Relaxed surfaces of RuSi (Pnma)

Miller indices refer to the conventional cell with roughly a = 5.6 Å, b = 3.0 Å, c = 6.4 Å. A slab's termination, or an adsorbate's site, needn't be the most stable one. Unless it was free, the lattice is the bulk crystal's, which may come from another functional.

A (011) slab (16 Ru and 16 Si atoms), relaxed in RPBE:
32
Lattice="5.7958 0 0 0 7.0635 0 0 0 24.1788" pbc="T T F"
Si 3.97 0.719 7.505
Si 4.724 4.25 7.505
Ru 0.02 2.168 7.967
Ru 2.878 5.7 7.967
Ru 2.968 2.754 8.233
Ru 5.726 6.286 8.233
Si 1.795 0.695 8.751
Si 1.103 4.226 8.751
Si 4.712 2.911 9.948
Si 3.981 6.443 9.948
Ru 0.078 0.843 10.599
Ru 2.82 4.375 10.599
Ru 2.958 1.422 10.875
Ru 5.736 4.953 10.875
Si 1.068 2.894 11.55
Si 1.83 6.426 11.55
Si 4.728 1.643 12.628
Si 3.965 5.174 12.628
Ru 2.838 3.115 13.303
Ru 0.06 6.646 13.303
Ru 2.976 0.162 13.58
Ru 5.718 3.693 13.58
Si 1.083 1.625 14.231
Si 1.814 5.157 14.231
Si 4.693 0.31 15.428
Si 4.001 3.842 15.428
Ru 2.828 1.782 15.946
Ru 0.07 5.314 15.946
Ru 5.776 2.368 16.212
Ru 2.918 5.9 16.212
Si 1.072 0.286 16.673
Si 1.826 3.818 16.673
